Relaxed structures from a DFT study of the aqueous equilibrium [NbOCl(OH)2(H2O)2] ⇌ [NbOCl(OH)3(H2O)]⁻ + H⁺

They can include metastable forms and fragments. Learned potentials proposed many of the starting structures.

A dissolved species (1 Cl, 6 H, 1 Nb and 5 O atoms, singlet), relaxed in B3LYP-D4 in a continuum of water:
13
pbc="F F F"
Nb -0.791 -0.401 -0.146
Cl 0.622 -2.381 -0.636
O -0.971 1.412 0.533
O 0.476 -0.581 1.746
O -1.393 -0.198 -1.967
O 1.233 0.683 -0.939
O -2.167 -1.198 0.527
H -1.723 1.618 1.111
H 0.749 0.259 2.154
H 1.256 -1.16 1.75
H -0.829 0.263 -2.61
H 2.055 0.176 -1.035
H 1.482 1.507 -0.488

A dissolved species (1 Cl, 4 H, 1 Nb and 4 O atoms, singlet), relaxed in B3LYP-D4 in a continuum of water:
10
pbc="F F F"
Nb 0.51 -0.033 -0.14
Cl 1.013 1.517 1.648
O -1.653 0.66 0.354
O 2.292 -0.729 -0.205
O 0.345 0.813 -1.629
O -0.415 -1.716 -0.091
H -1.837 1.611 0.435
H -2.08 0.242 1.121
H 2.982 -0.424 -0.816
H -1.156 -1.942 -0.677

A dissolved species (1 Cl, 2 H, 1 Nb and 3 O atoms, singlet), relaxed in B3LYP-D4 in a continuum of water:
7
pbc="F F F"
Nb 0.059 0.202 -0.179
Cl 1.608 1.463 -1.432
O 0.427 0.364 1.675
O -1.498 0.842 -0.515
O 0.124 -1.624 -0.688
H -0.137 0.843 2.307
H -0.582 -2.089 -1.168

A dissolved species (1 Cl, 4 H, 1 Nb and 4 O atoms, singlet), relaxed in B3LYP-D4 in a continuum of water:
10
pbc="F F F"
Nb -0.281 0.303 -0.566
Cl -1.791 0.854 -2.355
O 0.981 -0.26 1.266
O -0.296 -1.591 -0.901
O -1.348 1.117 0.814
O 1.114 1.162 -1.107
H 0.428 -2.038 -1.373
H 0.516 -0.773 1.949
H -1.119 1.979 1.2
H 1.796 -0.754 1.072

A dissolved species (1 Cl, 6 H, 1 Nb and 5 O atoms, singlet), relaxed in B3LYP-D4 in a continuum of water:
13
pbc="F F F"
Nb -0.694 -0.073 0.828
Cl -1.345 2.084 1.687
O 0.54 1.311 -0.836
O 1.078 -0.086 1.639
O 0.266 -1.694 -0.407
O -1.55 -1.11 1.918
O -1.914 -0.072 -0.692
H 1.244 1.881 -0.486
H 0.962 0.793 -1.54
H 1.869 0.235 1.179
H 1.236 -1.758 -0.403
H -0.024 -1.801 -1.329
H -1.668 0.289 -1.558

A dissolved species with 12 outer waters (1 Cl, 30 H, 1 Nb and 17 O atoms, singlet), relaxed in B3LYP-D4 in a continuum of water:
49
pbc="F F F"
Nb -0.79 0.703 -0.998
Cl -0.184 -1.42 -2.316
O -0.557 2.269 0.121
O 0.311 -0.424 0.598
O -1.285 1.565 -2.614
O 1.471 1.183 -1.624
O -2.313 0.099 -0.409
H -1.061 2.378 0.973
H 0.119 -0.126 1.533
H 1.301 -0.485 0.5
H -0.689 2.031 -3.269
H 2.133 0.623 -1.156
H 1.689 2.111 -1.376
O -1.877 -2.022 3.34
H -1.952 -2.61 4.106
H -1.431 -2.543 2.622
O -3.853 -0.686 1.795
H -3.229 -1.164 2.377
H -3.314 -0.427 1.017
O 2.549 -2.949 -1.285
H 1.726 -2.615 -1.691
H 2.239 -3.585 -0.592
O 2.884 -0.583 -0.068
H 2.917 -1.493 -0.473
H 3.659 -0.491 0.505
O 1.478 3.791 -0.694
H 2.063 4.115 0.007
H 0.697 3.374 -0.241
O 0.228 2.885 -4.372
H 0.477 3.728 -3.912
H 1.066 2.424 -4.527
O -0.601 -3.046 1.186
H -0.25 -2.169 0.916
H -1.272 -3.257 0.492
O -0.361 0.191 3.108
H -0.892 -0.614 3.346
H 0.358 0.243 3.756
O 1.571 -4.634 0.661
H 2.129 -4.66 1.453
H 0.778 -4.102 0.921
O -2.36 -3.359 -0.909
H -2.351 -4.228 -1.338
H -1.809 -2.791 -1.486
O 0.77 5.148 -2.955
H 1.071 4.752 -2.101
H 1.518 5.679 -3.269
O -1.843 2.395 2.475
H -1.592 3.161 3.012
H -1.339 1.634 2.852

A dissolved species with 12 outer waters (1 Cl, 30 H, 1 Nb and 17 O atoms, singlet), relaxed in B3LYP-D4 in a continuum of water:
49
pbc="F F F"
Nb -0.487 1.093 -1.346
Cl 0.92 -0.693 -2.459
O -0.939 2.488 -0.11
O 0.442 0.138 0.409
O -0.705 2.029 -3
O 1.656 2.184 -1.245
O -1.945 0.115 -1.305
H -1.512 2.344 0.681
H 0.437 0.645 1.264
H 1.28 -0.399 0.398
H -0.023 2.664 -3.332
H 2.467 1.608 -1.276
H 1.738 2.673 -0.382
O 0.344 1.592 2.662
H -0.633 1.73 2.699
H 0.597 1.179 3.501
O -0.878 -2.496 1.75
H -0.107 -2.028 2.104
H -1.562 -1.792 1.622
O 3.877 0.641 -1.151
H 4.569 1.091 -0.644
H 3.555 -0.082 -0.56
O -4.65 -2.507 0.301
H -4.61 -3.352 0.774
H -4.031 -2.611 -0.466
O -2.32 1.844 2.187
H -3.044 2.347 2.588
H -2.682 0.953 1.953
O 2.738 -1.234 0.522
H 3.092 -1.229 1.425
H 2.669 -2.192 0.264
O -2.828 -0.631 1.216
H -2.535 -0.374 0.311
H -3.585 -1.241 1.053
O -2.839 -2.495 -1.778
H -2.019 -2.947 -1.485
H -2.595 -1.545 -1.707
O -0.242 -3.24 -0.809
H -0.463 -2.942 0.111
H 0.068 -2.434 -1.267
O 2.414 -3.809 -0.265
H 2.502 -4.456 0.452
H 1.446 -3.766 -0.458
O 1.443 3.646 -3.565
H 1.696 3.275 -2.687
H 1.29 4.59 -3.407
O 1.86 3.404 1.171
H 1.367 2.809 1.78
H 2.768 3.417 1.509

A dissolved species (1 Cl, 5 H, 1 Nb and 5 O atoms, charge -1, singlet), relaxed in B3LYP-D4 in a continuum of water:
12
pbc="F F F"
Nb 0.114 0.735 0.071
Cl 0.957 -1.595 -1.231
O -1.265 0.591 -1.341
O -0.475 2.137 0.922
O -1.402 -0.696 1.071
O 1.53 1.592 -0.973
O 1.23 -0.078 1.49
H 2.037 1.004 -1.557
H -1.223 -0.206 -1.892
H -2.045 -1.132 0.489
H -1.04 -1.389 1.648
H 1.581 -0.962 1.303

A dissolved species (1 Cl, 3 H, 1 Nb and 4 O atoms, charge -1, singlet), relaxed in B3LYP-D4 in a continuum of water:
9
pbc="F F F"
Nb 0.014 0.373 0.116
Cl 2.327 -0.678 -0.141
O 0.061 0.267 -1.854
O -0.046 -0.833 1.679
O -1.922 0.576 0.123
O 0.53 1.957 0.625
H 0.827 -0.09 -2.326
H 0.702 -1.404 1.906
H -2.493 -0.168 -0.128

A dissolved species (1 Cl, 1 H, 1 Nb and 3 O atoms, charge -1, singlet), relaxed in B3LYP-D4 in a continuum of water:
6
pbc="F F F"
Nb 0.098 -0.394 -0.048
Cl -1.064 -1.394 1.8
O -0.598 1.375 -0.488
O 1.816 -0.323 0.351
O -0.094 -1.435 -1.465
H -0.157 2.171 -0.149

A dissolved species (1 Cl, 5 H, 1 Nb and 5 O atoms, charge -1, singlet), relaxed in B3LYP-D4 in a continuum of water:
12
pbc="F F F"
Nb 0.22 0.621 0.002
Cl 0.969 -1.821 -1.155
O -1.034 0.524 -1.524
O -0.305 2.106 0.745
O -1.512 -0.623 0.91
O 1.796 1.315 -0.932
O 1.122 -0.25 1.531
H 2.302 0.665 -1.446
H -1.008 -0.306 -2.027
H -1.535 -0.685 1.879
H -2.409 -0.376 0.63
H 1.394 -1.17 1.386

A dissolved species (1 Cl, 5 H, 1 Nb and 5 O atoms, charge -1, singlet), relaxed in B3LYP-D4 in a continuum of water:
12
pbc="F F F"
Nb -0.48 0.834 -0.129
Cl 1.587 1.137 -1.634
O 0.766 1.455 1.279
O -1.75 0.038 1.156
O -1.096 -0.3 -1.635
O -1.343 2.311 -0.472
O 0.772 -1.294 0.395
H 1.621 1.029 1.433
H -1.521 -0.81 1.566
H -0.54 -1.007 -1.994
H 0.334 -2.092 0.056
H 1.65 -1.3 -0.021

A dissolved species (1 Cl, 5 H, 1 Nb and 5 O atoms, charge -1, singlet), relaxed in B3LYP-D4 in a continuum of water:
12
pbc="F F F"
Nb -0.569 -0.757 -0.213
Cl -2.072 0.709 1.274
O 1.041 1.08 0.424
O 0.088 -1.41 1.537
O 1.019 -1.383 -1.203
O -1.045 0.598 -1.581
O -1.67 -2.04 -0.641
H 1.321 1.625 -0.329
H 0.628 1.706 1.041
H 0.396 -0.808 2.229
H 1.837 -0.866 -1.14
H -0.973 1.546 -1.399

A dissolved species (1 Cl, 5 H, 1 Nb and 5 O atoms, charge -1, singlet), relaxed in B3LYP-D4 in a continuum of water:
12
pbc="F F F"
Nb 0.183 0.005 0.034
Cl -0.514 -1.327 -2.137
O 0.709 0.999 1.634
O -1.492 0.911 -0.41
O 1.167 1.36 -1.013
O 1.65 -1.25 -0.09
O -0.841 -1.24 1.189
H 0.394 0.651 2.483
H -2.061 0.657 -1.151
H 0.784 2.21 -1.275
H 1.756 -1.937 -0.765
H -1.735 -1.038 1.5

A dissolved species (1 Cl, 3 H, 1 Nb and 4 O atoms, charge -1, singlet), relaxed in B3LYP-D4 in a continuum of water:
9
pbc="F F F"
Nb -0.171 -0.101 -0.099
Cl 2.262 -0.555 -0.851
O -0.939 -1.173 -1.234
O 0.446 -1.15 1.452
O 0.206 1.615 -0.993
O -1.637 0.67 0.917
H 1.339 -1.523 1.487
H 1.055 1.785 -1.426
H -2.562 0.432 0.748

A dissolved species (1 Cl, 1 H, 1 Nb and 3 O atoms, charge -1, singlet), relaxed in B3LYP-D4 in a continuum of water:
6
pbc="F F F"
Nb 0.35 -0.215 -0.05
Cl 0.249 -0.599 -2.419
O -0.817 1.252 0.488
O 2.01 0.205 0.392
O -0.077 -1.714 0.779
H -1.715 1.071 0.81

A dissolved species with 12 outer waters (1 Cl, 29 H, 1 Nb and 17 O atoms, charge -1, singlet), relaxed in B3LYP-D4 in a continuum of water:
48
pbc="F F F"
Nb 1.293 0.038 -0.244
Cl 0.965 -2.768 -1.2
O -0.097 0.343 -1.649
O 1.382 1.664 0.412
O -0.534 -0.612 0.83
O 2.77 0.04 -1.467
O 2.149 -0.926 1.239
H 2.764 -0.089 -2.454
H -0.648 -0.386 -2.014
H -1.442 -0.663 0.441
H -0.536 -1.116 1.684
H 2.007 -1.876 1.443
O 2.636 -0.154 -4.156
H 1.912 0.512 -4.219
H 2.197 -1.023 -4.305
O 1.374 0.034 3.736
H 1.766 -0.245 2.874
H 0.908 0.873 3.512
O -2.441 2.143 1.933
H -2.811 1.284 2.187
H -2.344 2.091 0.954
O -0.431 -1.9 3.197
H 0.156 -1.204 3.597
H -1.225 -1.949 3.75
O 1.423 -2.646 -4.327
H 0.54 -2.6 -4.726
H 1.253 -2.748 -3.363
O -1.757 -1.793 -2.461
H -2.35 -1.545 -1.72
H -1.063 -2.346 -2.048
O -2.159 1.895 -0.812
H -2.418 2.545 -1.481
H -1.349 1.436 -1.16
O 0.592 1.71 -3.901
H 0.299 1.259 -3.068
H -0.157 1.625 -4.51
O 0.179 2.366 2.76
H -0.778 2.271 2.534
H 0.64 2.193 1.903
O -3.032 -0.636 -0.274
H -3.808 -0.769 0.29
H -3.008 0.323 -0.498
O 0.68 4.906 3.676
H 0.956 4.798 4.598
H 0.507 3.986 3.357
O 1.358 -3.584 1.859
H 0.627 -3.165 2.361
H 1.053 -3.595 0.93

A dissolved species with 12 outer waters (1 Cl, 29 H, 1 Nb and 17 O atoms, charge -1, singlet), relaxed in B3LYP-D4 in a continuum of water:
48
pbc="F F F"
Nb -0.944 0.44 -0.949
Cl 0.114 -1.535 -2.736
O -2.405 0.383 -2.239
O -1.616 1.417 0.38
O -1.95 -1.424 -0.216
O 0.094 1.742 -1.938
O 0.597 -0.275 0.027
H 1.083 1.845 -1.815
H -2.464 -0.263 -2.958
H -2.924 -1.34 -0.017
H -1.529 -1.865 0.564
H 1.161 -0.929 -0.41
O -1.01 0.137 2.859
H -1.785 0.236 3.432
H -1.25 0.605 2.029
O 2.783 2.358 1.136
H 1.86 2.678 1.266
H 2.78 1.447 1.508
O 0.166 3.291 1.421
H -0.483 2.638 1.069
H -0.071 3.393 2.355
O -0.663 -2.428 1.953
H -1.162 -3.047 2.506
H -0.741 -1.543 2.393
O 2.736 1.916 -1.592
H 2.978 0.971 -1.747
H 2.814 2.055 -0.616
O -4.223 1.494 1.147
H -4.247 1.618 2.107
H -3.264 1.533 0.906
O 3.427 -2.22 0.205
H 2.59 -2.743 0.106
H 4.137 -2.873 0.298
O -4.546 -1.084 0.312
H -4.525 -0.165 0.683
H -4.858 -1.646 1.037
O 3.215 -0.754 -2.177
H 3.365 -1.272 -1.353
H 2.313 -1.012 -2.461
O 0.986 -3.433 -0.156
H 0.429 -3.091 0.575
H 0.628 -3.009 -0.962
O -0.535 2.276 -4.55
H 0.178 2.845 -4.875
H -0.295 2.091 -3.608
O 2.448 -0.284 2.047
H 1.63 -0.233 1.503
H 2.975 -0.944 1.551
